Relaxed structures: amorphous SiO2/HfO2 with an oxide layer of 75% Na and 25% Be

Each slab has the added oxide between SiO2 below and HfO2 above. Learned potentials melted, quenched and relaxed it. DFT then relaxed only its middle, for up to 12 steps.

A slab (Be2Hf24Na6O101Si24), relaxed in r2SCAN:
157
Lattice="10.5 0 0 0 10.5 0 0 0 28" pbc="T T F"
O 0.985 2.749 5.274
O 1.237 5.369 5.4
O 4.037 5.784 5.472
O 2.121 0.061 5.648
O 10.129 0.573 5.649
O 2.299 7.861 5.625
O 9.185 4.072 5.856
Si 2.515 6.272 5.949
Si 1.067 1.28 5.983
O 7.373 2.01 6.036
Si 0.334 4.105 5.971
O 6.572 4.59 5.959
O 6.233 7.219 6.019
O 8.583 8.67 5.953
Si 5.492 5.781 6.285
Si 7.741 3.559 6.487
Si 1.964 9.177 6.523
O 6.373 9.893 6.493
Si 9.562 9.841 6.561
Si 7.108 8.425 6.652
Si 7.122 0.737 7.051
O 0.416 9.106 7.073
O 8.574 0.166 7.578
O 1.441 1.63 7.552
O 0.587 4.054 7.572
O 2.531 6.176 7.566
O 5.068 5.57 7.846
O 2.905 9.26 7.849
O 7.752 3.458 8.143
O 3.155 3.699 8.116
O 7.347 8.009 8.211
O 6.284 1.317 8.307
Si 1.657 3.068 8.288
Si 3.575 5.255 8.4
Na 10.293 1.306 9.196
Si 7.089 2.417 9.258
Si 2.601 9.32 9.444
O 9.431 8.459 9.606
Si 7.794 8.435 9.711
O 1.102 9.894 9.689
O 1.351 2.854 9.82
O 3.396 5.44 9.979
O 2.537 7.846 10.076
O 8.368 2.089 10.222
Na 3.576 2.421 10.246
O 7.092 9.753 10.247
O 3.599 10.346 10.224
O 5.912 2.737 10.331
Si 10.383 9.291 10.579
O 6.105 5.136 10.741
O 7.551 7.242 10.76
Si 3.415 6.78 10.932
O 4.904 7.423 10.877
O 9.628 0.114 11.011
Si 6.22 6.619 11.383
Si 5.989 3.799 11.601
Be 6.599 10.272 11.585
Si 8.791 1.328 11.664
Na 0.577 3.84 11.878
O 0.339 8.523 11.919
Si 3.798 10.396 11.877
O 3.311 1.403 12.324
O 5.283 10.094 12.289
O 7.487 0.751 12.425
O 4.564 3.633 12.357
O 2.904 6.371 12.382
O 7.268 3.556 12.533
O 2.77 9.319 12.485
O 9.86 2.033 12.62
O 6.23 6.436 12.939
Si 1.302 9.075 13.101
Si 3.945 2.505 13.388
O 9.33 4.779 13.749
O 0.865 10.373 13.927
Si 8.003 3.895 13.988
O 5.099 1.835 14.218
O 1.358 7.927 14.246
O 2.778 3.13 14.293
Hf 3.056 6.587 14.432
O 8.291 2.415 14.635
O 4.513 7.893 14.569
Hf 6.767 0.887 14.681
Hf 10.073 1.294 14.664
O 1.381 5.253 14.719
O 8.183 7.234 14.718
Hf 6.116 6.394 14.909
O 8.602 10.355 14.912
O 6.984 4.623 14.967
Hf 9.987 6.255 15.027
O 4.355 5.434 15.331
Si 1.781 3.82 15.411
Be 4.626 9.179 15.401
O 6.161 9.574 15.4
O 0.505 2.867 15.478
Hf 7.996 8.761 16.036
O 10.129 8.055 16.089
O 3.365 9.76 16.104
Hf 1.463 9.214 16.16
O 0.251 0.376 16.407
O 6.686 1.395 16.527
O 2.431 7.182 16.479
O 9.886 5.666 16.848
O 6.631 7.167 16.759
O 2.382 4.141 16.913
O 6.588 4.045 17.882
Hf 2.868 5.893 17.871
O 8.737 9.091 17.884
Hf 10.052 7.362 18.083
O 0.931 9.042 18.116
Na 2.942 2.314 18.196
Hf 6.597 2.115 18.277
Hf 6.564 5.893 18.344
Hf 10.128 0.231 18.375
Na 3.865 9.835 18.489
Na 10.182 3.781 18.574
O 4.641 6.43 18.705
O 4.852 1.468 18.841
O 8.472 1.475 18.792
O 1.253 6.436 18.825
O 1.045 1.481 18.858
O 8.353 6.577 18.887
O 3.029 5.24 20.488
O 6.538 5.245 20.484
O 10.036 5.244 20.49
O 3.031 10.488 20.486
O 6.54 10.492 20.484
O 10.041 10.491 20.479
O 3.034 2.513 20.686
O 6.537 2.516 20.676
O 10.035 2.519 20.677
O 3.044 7.765 20.683
O 6.543 7.768 20.674
O 10.046 7.766 20.682
Hf 1.283 1.398 20.969
Hf 4.787 1.401 20.971
Hf 8.288 1.401 20.965
Hf 1.293 6.649 20.976
Hf 4.793 6.652 20.969
Hf 8.293 6.652 20.97
Hf 3.035 3.984 22.071
Hf 6.538 3.986 22.065
Hf 10.035 3.984 22.071
Hf 3.044 9.234 22.071
Hf 6.546 9.234 22.066
Hf 10.046 9.237 22.067
O 1.287 0.023 22.441
O 4.789 0.025 22.439
O 8.297 0.025 22.435
O 1.287 5.273 22.448
O 4.785 5.276 22.437
O 8.284 5.277 22.443
O 1.281 2.832 22.498
O 4.789 2.836 22.496
O 8.285 2.835 22.494
O 1.297 8.081 22.503
O 4.799 8.084 22.498
O 8.292 8.085 22.496

A slab (Be2Hf24Na6O101Si24), relaxed in r2SCAN:
157
Lattice="10.5 0 0 0 10.5 0 0 0 28" pbc="T T F"
O 5.09 1.649 5.288
O 2.459 2.173 5.304
O 3.092 10.142 5.271
O 7.808 2.2 5.553
O 2.63 7.328 5.578
Si 3.602 1.123 5.774
O 6.095 4.151 5.815
O 10.441 2.784 5.868
O 9.418 0.23 6.032
Si 6.279 2.517 6.005
O 2.141 4.635 5.962
O 0.182 6.115 6.024
Si 3.26 8.761 6.121
Si 1.507 3.139 6.201
Si 9.194 1.832 6.33
O 4.846 8.746 6.345
Si 1.749 6.162 6.354
O 8.343 5.433 6.461
O 9.32 8.074 6.588
Si 6.777 5.261 6.805
O 6.265 6.781 6.761
O 7.219 9.412 6.883
Si 9.443 6.507 6.96
Si 8.832 9.543 6.984
Si 6.088 8.315 7.251
O 3.617 1.126 7.405
O 6.202 2.205 7.604
O 2.619 8.9 7.599
O 1.699 2.822 7.796
O 8.988 1.961 7.955
O 1.749 6.509 7.961
O 6.53 4.688 8.305
Si 3.077 2.262 8.432
O 4.138 3.494 8.532
O 9.324 9.931 8.483
O 9.465 6.393 8.591
Si 5.746 3.326 8.682
Si 2.61 7.685 8.674
O 5.972 8.357 8.884
O 3.969 6.852 8.987
Si 9.447 0.888 9.104
O 0.388 1.109 9.711
O 2.912 1.61 9.879
O 1.829 8.3 9.969
Si 9.513 5.874 10.12
O 8.375 1.04 10.326
O 5.987 3.116 10.315
Na 8.297 3.342 10.295
Si 5.501 8.728 10.347
O 10.202 4.484 10.476
O 7.881 5.729 10.468
O 4.103 9.449 10.592
Si 1.61 1.228 10.761
Na 3.659 6.107 11.06
O 6.585 9.749 11.06
O 10.058 6.993 11.192
O 5.649 7.331 11.164
Si 2.65 8.963 11.221
Si 6.841 6.339 11.539
Si 7.956 10.45 11.466
O 1.882 10.377 11.587
O 1.298 2.473 11.728
O 9.127 9.362 11.706
Si 5.444 3.576 11.823
Be 0.13 3.764 11.883
O 3.865 3.607 12.075
O 5.995 5.104 12.17
Be 2.285 3.565 12.316
Si 9.237 7.862 12.262
O 2.848 7.951 12.403
O 7.769 7.211 12.548
O 9.107 3.188 12.556
O 7.848 0.765 12.859
O 6.365 2.777 12.915
O 1.212 4.513 12.857
Na 1.369 6.67 13.207
Si 7.958 2.348 13.294
O 9.923 7.723 13.743
Na 6.414 0.003 14.556
Na 10.242 4.041 14.625
Na 6.436 4.602 14.611
O 8.035 2.438 14.891
O 8.218 6.068 15.049
Si 8.846 7.565 14.994
O 7.959 8.912 15.049
O 9.555 7.62 16.5
O 4.13 0.538 16.712
O 4.124 4.042 16.735
O 6.848 0.515 16.76
O 9.358 0.557 16.769
O 1.644 4.036 16.773
O 9.394 4.028 16.751
O 6.86 4.105 16.803
O 1.72 7.523 16.803
O 4.171 7.528 16.774
O 1.674 0.545 16.852
Hf 8.201 2.282 16.987
Hf 8.15 5.711 17.134
O 7.03 7.506 17.069
Hf 8.146 9.379 17.096
Hf 2.944 2.282 17.191
Hf 2.983 5.79 17.206
Hf 2.969 9.29 17.19
Hf 0.246 0.546 18.286
Hf 5.537 0.551 18.308
Hf 0.273 4.036 18.287
Hf 5.536 4.027 18.328
Hf 0.323 7.558 18.275
Hf 5.541 7.535 18.356
O 9.663 2.301 18.518
O 9.678 5.859 18.479
O 9.664 9.239 18.501
O 4.369 2.282 18.59
O 4.39 5.775 18.613
O 4.385 9.305 18.59
O 6.916 2.287 18.701
O 1.681 2.318 18.765
O 6.898 5.703 18.821
O 1.695 5.785 18.766
O 1.693 9.265 18.762
O 6.896 9.371 18.784
O 0.523 0.545 20.441
O 0.518 4.04 20.441
O 0.52 7.542 20.443
O 5.772 0.54 20.452
O 5.768 4.035 20.454
O 5.769 7.531 20.454
O 3.052 0.539 20.637
O 8.3 0.538 20.646
O 3.048 4.044 20.639
O 3.05 7.542 20.639
O 8.298 7.537 20.649
O 8.295 4.035 20.654
Hf 1.934 2.291 20.92
Hf 7.184 2.285 20.941
Hf 1.933 5.792 20.922
Hf 7.183 5.786 20.941
Hf 1.935 9.292 20.922
Hf 7.187 9.287 20.936
Hf 4.518 0.538 22.033
Hf 9.776 0.538 22.032
Hf 4.517 4.039 22.035
Hf 9.775 4.036 22.033
Hf 4.517 7.538 22.035
Hf 9.773 7.538 22.032
O 0.571 2.291 22.398
O 3.371 2.29 22.449
O 5.813 2.285 22.413
O 0.57 5.789 22.399
O 5.814 5.783 22.413
O 0.569 9.293 22.397
O 5.813 9.287 22.404
O 8.628 2.285 22.466
O 3.371 5.792 22.454
O 8.629 5.789 22.463
O 3.37 9.29 22.457
O 8.627 9.289 22.463

A slab (Be2Hf24Na6O101Si24), relaxed in r2SCAN:
157
Lattice="10.5 0 0 0 10.5 0 0 0 28" pbc="T T F"
O 4.387 8.602 5.292
O 2.157 7.042 5.431
O 7.006 9.18 5.457
O 1.742 9.541 5.51
O 4.971 0.527 5.702
O 9.665 8.575 5.719
Si 2.89 8.423 5.867
Si 5.517 9.542 6.008
O 5.868 2.868 6.146
O 10.315 5.756 6.111
O 10.125 0.453 6.239
O 2.182 4.626 6.171
O 7.888 6.806 6.215
O 8.047 4.34 6.316
Si 8.16 8.385 6.29
Si 0.329 9.527 6.329
Si 1.388 6 6.409
O 3.144 2.26 6.454
Si 4.702 1.822 6.613
O 0.4 2.81 6.63
Si 8.85 5.644 6.78
Si 1.938 3.24 6.934
Si 7.188 3.207 7.038
Si 9.874 1.693 7.211
O 8.286 2.009 7.193
O 3.113 8.473 7.484
O 5.635 9.435 7.621
O 1.496 6.551 7.94
O 8.072 8.752 7.885
O 0.643 9.047 7.867
O 4.987 1.571 8.205
O 8.966 5.626 8.403
Si 1.843 8.073 8.408
O 1.97 3.516 8.519
O 6.578 3.609 8.508
O 10.328 1.296 8.696
Si 6.776 9.222 8.748
Si 5.495 2.656 9.307
O 6.149 8.109 9.712
O 7.346 10.442 9.655
Na 9.672 7.982 9.848
O 4.188 3.378 9.88
O 9.607 3.383 10.047
Si 2.587 3.615 10.011
Si 9.239 5.039 9.976
O 1.662 8.222 9.97
Si 0.081 2.074 10.142
O 10.399 5.933 10.528
O 6.101 1.94 10.642
O 1.607 2.475 10.641
O 2.606 4.961 10.893
O 7.875 5.264 10.868
Si 6.783 0.522 11.078
O 3.845 8.342 11.144
O 10.31 0.879 11.228
Si 5.431 8.327 11.161
Be 7.379 6.552 11.503
Si 2.288 8.308 11.461
O 5.81 9.844 11.635
O 8.239 7.82 11.846
O 5.876 6.946 11.859
O 1.764 9.697 12.078
O 7.806 0.912 12.255
Si 2.455 5.454 12.438
O 1.893 7.029 12.364
Si 0.443 0.061 12.479
Na 6.583 3.408 12.685
Na 10.017 5.94 12.658
O 9.878 9.45 12.986
O 1.417 4.5 13.207
O 3.87 5.53 13.258
Be 5.35 6.395 13.253
Si 8.583 8.504 13.274
O 0.807 0.989 13.746
O 6.484 5.424 13.819
Si 7.577 0.676 13.905
O 7.425 9.494 13.983
O 6.28 1.444 14.312
O 8.986 7.365 14.314
O 4.949 7.587 14.255
O 9.441 4.793 14.586
O 8.914 1.133 14.706
Hf 0.696 4.401 15.129
Si 10.476 1.009 15.172
Hf 7.762 5.819 15.197
O 1.786 6.157 15.252
Hf 3.714 6.223 15.337
Na 0.507 8.075 15.288
Hf 5.645 8.957 15.699
O 0.472 2.414 15.902
Na 5.617 2.692 15.974
O 0.274 10.201 16.051
O 6.945 7.328 16.271
O 4.087 4.58 16.366
O 7.313 4.413 16.531
O 4.28 10.189 16.453
O 4.23 7.642 16.666
O 7.042 9.703 16.943
O 0.444 4.682 17.141
O 0.521 7.878 17.527
O 4.266 2.1 17.837
O 1.787 0.947 18.128
O 9.733 1.107 18.113
Hf 0.37 2.67 18.101
Hf 0.374 9.887 18.123
Hf 3.686 0.249 18.236
Hf 7.389 8.164 18.176
Hf 3.9 3.981 18.259
O 8.79 6.474 18.264
Hf 7.488 4.924 18.422
O 2.592 6.093 18.427
Hf 0.47 6.203 18.436
Na 7.592 0.928 18.508
O 5.972 6.543 18.623
Hf 4.094 7.386 18.633
O 2.074 3.522 18.95
O 9.179 3.751 18.908
O 2.506 9.024 18.878
O 5.455 9.059 18.918
O 9.086 9.094 18.92
O 5.786 3.869 18.952
O 0.442 5.18 20.546
O 3.942 5.18 20.547
O 7.444 5.177 20.547
O 0.45 10.431 20.542
O 3.949 10.426 20.542
O 7.444 10.429 20.545
O 0.443 2.655 20.74
O 3.945 2.652 20.733
O 7.441 2.652 20.738
O 0.439 7.903 20.741
O 3.943 7.901 20.743
O 7.447 7.899 20.735
Hf 2.194 3.77 21.026
Hf 5.692 3.771 21.028
Hf 9.191 3.769 21.028
Hf 2.192 9.017 21.026
Hf 5.696 9.017 21.027
Hf 9.193 9.019 21.026
Hf 0.445 1.182 22.126
Hf 3.946 1.182 22.124
Hf 7.442 1.184 22.129
Hf 0.438 6.432 22.131
Hf 3.94 6.431 22.133
Hf 7.443 6.433 22.13
O 2.197 2.328 22.549
O 2.191 5.136 22.502
O 5.69 5.139 22.503
O 9.191 5.139 22.501
O 2.197 10.386 22.497
O 5.697 10.389 22.499
O 9.197 10.392 22.494
O 5.691 2.333 22.556
O 9.191 2.332 22.555
O 2.187 7.578 22.555
O 5.696 7.58 22.554
O 9.189 7.584 22.561

A slab (Be2Hf24Na6O101Si24), relaxed in r2SCAN:
157
Lattice="10.5 0 0 0 10.5 0 0 0 28" pbc="T T F"
O 2.104 0.169 5.45
O 1.002 2.716 5.387
O 2.278 7.878 5.409
O 9.487 4.816 5.504
O 1.642 5.239 5.516
O 3.65 2.209 5.652
O 10.461 9.365 5.712
Si 0.465 4.179 5.929
Si 2.14 1.703 6.002
Si 1.547 9.244 5.991
O 4.192 6.049 6.094
Si 2.596 6.413 6.114
O 9.032 7.354 6.095
O 7.857 9.764 6.058
O 6.905 5.936 6.152
O 5.622 3.816 6.251
O 6.033 1.217 6.424
Si 8.516 5.862 6.365
Si 9.152 8.893 6.523
Si 4.952 2.414 6.6
Si 5.515 5.344 6.767
Si 6.982 0.121 7.126
O 0.287 3.91 7.519
O 2.01 1.713 7.638
O 1.738 9.137 7.594
O 2.138 6.531 7.669
O 8.753 5.523 7.929
O 6.092 9.52 7.956
O 8.085 0.843 8.11
O 4.447 2.524 8.15
O 9.304 9.105 8.159
O 5.449 5.414 8.403
O 3.814 0.083 8.518
Si 2.284 7.912 8.491
Si 9.769 4.477 8.62
Si 3.244 1.565 8.68
O 3.886 8.082 8.74
Si 4.805 9.402 8.927
Si 8.975 10.383 9.11
O 7.737 3.838 9.245
Si 6.373 4.594 9.521
O 10.184 5.915 9.637
O 10.292 0.631 9.686
O 10.164 3.44 9.881
O 1.729 7.561 9.958
O 2.459 1.489 10.096
O 8.054 9.827 10.332
O 5.378 9.329 10.421
O 5.408 3.592 10.452
Si 1.021 0.978 10.725
Si 0.787 6.432 10.668
O 6.417 5.707 10.832
O 1.447 5.032 11.197
Si 0.345 3.756 11.332
Si 6.705 9.819 11.282
Na 8.019 2.45 11.396
Na 4.634 7.273 11.4
Na 8.307 6.959 11.497
O 1.156 10.08 11.562
O 0.746 2.21 11.732
Si 5.658 4.518 11.778
O 6.368 0.753 11.927
O 0.258 7.473 11.901
O 6.857 8.676 12.402
O 9.88 4.22 12.533
O 4.318 5.05 12.466
Si 1.087 8.787 12.515
O 2.624 8.261 12.689
O 6.732 3.892 12.788
Be 6.928 0.565 13.412
O 8.434 0.888 13.464
Be 6.074 8.945 13.76
O 1.978 3.831 13.933
O 4.864 7.986 13.944
O 0.597 9.252 14.024
Si 3.318 7.93 14.146
Na 4.209 0.962 14.344
Hf 3.651 4.694 14.329
Hf 0.09 3.964 14.502
O 6.174 10.288 14.542
Hf 7.057 4.204 14.748
O 2.795 6.524 14.675
O 10.144 2.175 14.905
O 5.571 5.611 14.89
Si 8.733 1.377 14.951
O 4.744 3.064 14.963
O 8.836 4.98 14.965
O 2.936 9.255 15.13
O 7.498 2.353 15.412
Si 1.312 9.458 15.502
O 8.956 0.295 16.138
O 1.29 0.337 16.4
O 0.784 4.391 16.405
Na 10.087 6.345 16.461
O 0.912 8.22 16.464
O 6.37 7.859 16.56
O 4.494 0.827 16.84
O 6.461 4.338 16.783
O 3.659 4.683 16.814
Hf 5.242 6.127 16.81
Hf 4.885 2.845 16.992
Hf 4.866 9.296 16.984
O 3.763 7.485 17.176
Hf 9.835 0.611 17.869
Na 7.023 0.796 17.985
Hf 1.885 4.199 17.962
O 8.795 2.387 18.106
O 8.565 6.031 18.052
Hf 2.45 0.826 18.171
Hf 7.602 7.833 18.245
Hf 2.021 7.965 18.156
O 3.319 2.666 18.272
Hf 7.794 4.088 18.283
O 8.749 9.462 18.314
O 3.35 9.551 18.328
O 0.872 2.26 18.528
O 1.295 6.088 18.55
O 6.112 2.74 18.62
O 6.013 9.374 18.572
O 6.029 6.147 18.658
O 0.878 9.761 18.68
O 2.08 0.81 20.271
O 7.327 0.805 20.259
O 2.083 4.307 20.278
O 7.33 4.312 20.262
O 2.08 7.802 20.271
O 7.328 7.804 20.266
O 4.8 0.798 20.459
O 10.056 0.808 20.461
O 4.806 4.301 20.468
O 10.057 4.305 20.465
O 4.804 7.799 20.466
O 10.055 7.806 20.459
Hf 5.917 2.55 20.743
Hf 5.918 9.551 20.748
Hf 0.673 2.556 20.76
Hf 0.674 6.056 20.756
Hf 5.922 6.051 20.753
Hf 0.671 9.555 20.751
Hf 8.583 0.805 21.845
Hf 8.584 4.305 21.848
Hf 8.586 7.805 21.848
Hf 3.336 0.797 21.856
Hf 3.339 4.298 21.861
Hf 3.336 7.797 21.857
O 2.044 2.55 22.235
O 7.291 2.557 22.211
O 2.044 6.057 22.233
O 7.293 6.056 22.227
O 2.044 9.554 22.223
O 7.292 9.561 22.217
O 4.488 2.545 22.279
O 9.731 2.554 22.281
O 4.487 6.047 22.284
O 9.733 6.057 22.274
O 4.487 9.547 22.281
O 9.733 9.555 22.274

A slab (Be2Hf24Na6O101Si24), relaxed in r2SCAN:
157
Lattice="10.5 0 0 0 10.5 0 0 0 28" pbc="T T F"
O 3.56 4.599 5.197
O 1.228 3.155 5.4
O 5.62 2.829 5.523
O 6.222 5.467 5.451
O 1.014 5.761 5.55
O 0.452 0.403 5.795
Si 5.069 4.354 5.844
Si 2.032 4.522 5.849
O 6.392 0.08 5.908
O 8.871 6.285 5.865
O 6.923 8.059 5.973
O 0.21 8.219 6.055
Si 7.275 6.494 6.206
Si 0.953 1.858 6.361
Si 10.4 6.647 6.351
Si 6.131 1.59 6.475
Si 10.399 9.663 6.727
Si 7.186 9.444 6.787
O 8.786 9.761 6.898
O 2.431 1.623 6.97
O 7.603 1.926 7.035
O 10.278 2.245 7.415
O 4.848 4.446 7.45
O 2.263 4.556 7.461
O 5.017 1.381 7.629
O 8.531 4.134 7.79
O 7.056 6.276 7.798
Si 8.781 2.547 7.922
O 0.083 6.417 7.961
Si 3.51 1.493 8.163
O 0.661 9.747 8.173
O 6.623 9.384 8.322
Si 3.548 4.322 8.42
Si 7.683 5.137 8.729
O 3.064 0.186 8.972
O 3.448 2.837 9.067
O 8.528 2.146 9.436
Si 1.681 9.965 9.423
O 3.52 5.47 9.526
Si 10.332 6.017 9.507
O 6.592 4.459 9.697
O 8.713 5.86 9.727
O 0.471 4.553 9.897
Si 6.461 9.366 9.957
O 2.314 8.636 10.136
O 6.628 0.433 10.347
O 4.975 8.813 10.267
O 0.873 0.321 10.511
Si 7.764 1.509 10.693
O 0.202 7.038 10.681
O 7.461 8.609 11.008
Si 3.535 5.39 11.129
Si 3.637 8.467 11.084
Si 6.398 4.166 11.272
O 9.011 0.944 11.511
O 6.876 2.607 11.512
Si 0.721 4.243 11.496
O 4.809 4.457 11.531
O 3.69 6.925 11.649
Si 0.126 1.109 11.714
O 0.571 2.653 11.719
O 2.267 4.685 11.796
Be 9.85 6.501 11.882
O 10.214 5.092 12.432
O 3.408 9.456 12.351
O 7.181 4.907 12.451
Si 7.836 8.434 12.631
Na 0.873 8.666 12.624
O 9.182 7.547 12.754
O 0.445 0.341 13.083
O 6.606 7.597 13.341
O 8.005 9.816 13.484
Na 5.03 5.046 13.625
Na 6.307 0.8 13.805
O 8.792 2.121 13.993
Hf 7.749 3.758 14.047
Si 3.495 9.782 13.975
O 3.832 0.846 14.227
O 6.041 3.016 14.55
O 4.806 8.971 14.492
Hf 9.55 0.39 14.572
O 2.195 9.14 14.691
Na 9.82 6.537 14.8
Si 5.793 7.709 14.768
O 3.507 4.167 14.968
O 5.067 6.368 15.184
O 10.013 8.899 15.292
Hf 4.267 2.384 15.543
O 8.379 4.826 15.525
Be 3.818 5.505 15.697
O 6.721 8.245 15.954
O 0.394 0.857 16.126
O 8.357 0.365 16.34
Hf 1.311 9.551 16.488
O 5.605 1.46 16.727
Hf 8.487 8.929 16.66
O 2.952 5.985 16.853
Na 5.067 9.782 16.897
O 2.982 0.037 16.951
O 9.676 6.588 17.086
O 3.296 2.824 17.393
Na 1.564 4.302 17.351
Hf 8.694 4.632 17.494
O 9.998 3.166 17.694
O 10.14 9.461 17.82
O 7.102 3.538 17.868
Hf 9.89 1.167 17.976
O 1.692 8.224 17.975
O 4.765 8.114 18.226
Hf 3.002 1.279 18.499
Hf 6.499 1.806 18.482
Hf 3.156 6.885 18.522
O 8.002 8.238 18.473
Hf 6.365 7.071 18.723
Hf 10.345 7.489 18.677
O 1.109 0.813 19.006
O 8.149 0.803 18.971
O 4.806 0.731 19.137
O 4.821 5.739 19.12
O 8.071 5.765 19.056
O 1.19 5.985 19.103
O 2.946 1.854 20.722
O 6.448 1.858 20.719
O 9.94 1.86 20.723
O 2.962 7.103 20.715
O 6.455 7.107 20.715
O 9.948 7.108 20.721
O 2.954 4.576 20.914
O 6.454 4.579 20.917
O 9.954 4.582 20.924
O 2.951 9.828 20.911
O 6.455 9.831 20.91
O 9.953 9.83 20.913
Hf 1.202 0.444 21.204
Hf 4.702 0.445 21.199
Hf 8.202 0.45 21.202
Hf 1.206 5.691 21.204
Hf 4.706 5.694 21.201
Hf 8.203 5.697 21.207
Hf 2.952 3.108 22.307
Hf 6.451 3.108 22.307
Hf 9.95 3.109 22.311
Hf 2.956 8.356 22.299
Hf 6.455 8.359 22.299
Hf 9.953 8.361 22.304
O 1.196 1.812 22.677
O 4.701 1.814 22.674
O 8.195 1.816 22.68
O 1.206 4.254 22.737
O 4.7 4.258 22.732
O 8.201 4.259 22.736
O 1.211 7.062 22.671
O 4.71 7.065 22.672
O 8.2 7.067 22.679
O 1.204 9.503 22.73
O 4.703 9.507 22.724
O 8.205 9.51 22.727

A slab (Be2Hf24Na6O101Si24), relaxed in r2SCAN:
157
Lattice="10.5 0 0 0 10.5 0 0 0 28" pbc="T T F"
O 8.038 7.598 5.348
O 1.297 8.131 5.434
O 9.515 9.741 5.371
O 1.598 0.231 5.598
O 1.614 5.299 5.551
O 8.597 4.931 5.734
O 2.584 2.646 5.848
O 6.602 9.758 5.827
Si 0.568 9.525 5.931
Si 8.099 9.102 5.978
O 4.185 0.449 6.309
O 0.085 3.268 6.346
Si 8.619 6.443 6.312
Si 1.216 6.733 6.275
Si 2.69 1.112 6.431
Si 1.607 3.85 6.356
O 10.165 6.702 6.714
Si 9.147 3.828 6.81
O 7.977 2.748 6.975
Si 5.559 10.349 6.967
O 2.138 6.81 7.61
O 8.351 9.051 7.59
O 0.426 9.484 7.558
O 6.371 1.012 7.714
O 7.773 6.522 7.685
O 2.039 4.202 7.874
O 2.243 1.185 8
O 9.152 0.88 8.175
Si 7.746 1.691 8.171
O 5.19 9.317 8.199
O 9.245 4.48 8.318
Si 9.56 9.828 8.345
Si 2.451 5.575 8.622
O 6.657 4.666 8.945
Si 8.066 5.465 8.865
O 4.051 5.562 8.868
Si 2.566 1.282 9.623
Na 0.419 3.475 9.621
O 7.611 2.139 9.735
Si 5.041 9.855 9.747
O 4.084 0.651 9.774
Si 5.287 4.994 9.811
O 1.52 5.592 9.95
O 9.669 9.382 9.871
O 8.625 6.315 10.063
O 2.324 2.697 10.24
O 6.562 10.264 10.178
O 1.546 0.249 10.432
O 4.891 3.624 10.579
Si 7.2 1.052 10.891
O 4.585 8.789 10.867
O 5.766 6.054 10.972
O 2.258 7.782 11.062
Si 1.509 6.4 11.386
Si 9.314 9.608 11.418
Si 8.92 6.806 11.558
O 8.524 0.497 11.666
O 10.479 6.732 11.763
O 6.175 1.687 11.934
O 8.433 8.328 11.871
Si 5.34 3.073 12.044
Si 3.407 8.5 11.954
Si 1.463 0.214 12.072
O 0.176 9.561 12.337
Si 6.462 5.749 12.438
Na 2.016 3.324 12.479
O 8.123 5.798 12.485
O 2.813 9.902 12.548
O 2.078 5.56 12.595
O 6.365 4.147 12.654
O 1.129 1.426 12.967
O 4.141 2.881 13.079
O 3.734 7.579 13.217
O 6.101 6.683 13.625
Be 0.12 8.799 13.831
Be 4.954 7.496 14.297
O 1.151 7.844 14.384
Hf 2.466 6.272 14.571
Na 7.416 9.594 14.581
Si 4.042 3.34 14.69
O 2.688 4.231 14.769
Na 7.537 5.156 14.939
O 9.584 9.153 14.864
Na 3.195 10.287 14.881
O 5.342 8.852 14.967
O 5.25 4.313 15.117
O 4.129 1.923 15.493
O 4.144 6.644 15.512
Na 10.385 1.401 16.404
Hf 0.106 8.399 16.418
O 8.653 3.944 16.496
O 1.424 6.441 16.539
O 1.363 10.027 16.547
O 6.632 6.681 16.671
O 0.941 3.336 16.836
O 6.63 10.339 16.769
O 9.352 6.75 16.919
Hf 5.438 8.489 16.9
Hf 5.172 5.203 16.957
Hf 5.17 1.339 17.184
O 5.997 3.209 17.184
Hf 10.245 4.919 17.208
O 4.074 9.915 17.356
O 9.337 9.21 17.75
O 3.477 4.682 17.865
O 8.812 1.595 18.037
O 4.302 7.143 17.983
O 3.528 1.662 18.243
Hf 7.737 3.261 18.241
Hf 2.174 3.146 18.33
Hf 2.481 6.574 18.338
Hf 7.819 6.647 18.332
Hf 2.293 10.325 18.273
Hf 7.905 10.375 18.374
O 6.426 5.134 18.744
O 1.5 8.384 18.682
O 6.72 8.447 18.715
O 1.115 1.393 18.844
O 8.983 4.92 18.783
O 6.377 1.394 18.884
O 1.136 4.998 18.857
O 2.381 3.204 20.465
O 7.633 3.204 20.469
O 2.383 6.704 20.462
O 7.635 6.703 20.468
O 2.383 10.204 20.463
O 7.633 10.204 20.467
O 5.103 3.202 20.659
O 10.353 3.205 20.66
O 5.107 6.703 20.659
O 10.354 6.705 20.659
O 5.105 10.204 20.66
O 10.354 10.204 20.656
Hf 0.969 1.455 20.947
Hf 0.968 4.956 20.946
Hf 6.22 4.952 20.95
Hf 0.97 8.454 20.944
Hf 6.221 8.454 20.949
Hf 6.22 1.454 20.952
Hf 3.632 3.202 22.05
Hf 3.633 6.703 22.046
Hf 3.633 10.202 22.049
Hf 8.883 3.203 22.053
Hf 8.884 6.704 22.052
Hf 8.886 10.203 22.05
O 2.338 1.456 22.421
O 7.589 1.456 22.427
O 2.337 4.958 22.42
O 7.587 4.955 22.426
O 2.338 8.457 22.419
O 7.589 8.456 22.425
O 4.78 1.453 22.476
O 10.031 1.452 22.473
O 4.778 4.952 22.472
O 10.03 4.954 22.474
O 4.78 8.452 22.472
O 10.031 8.454 22.472
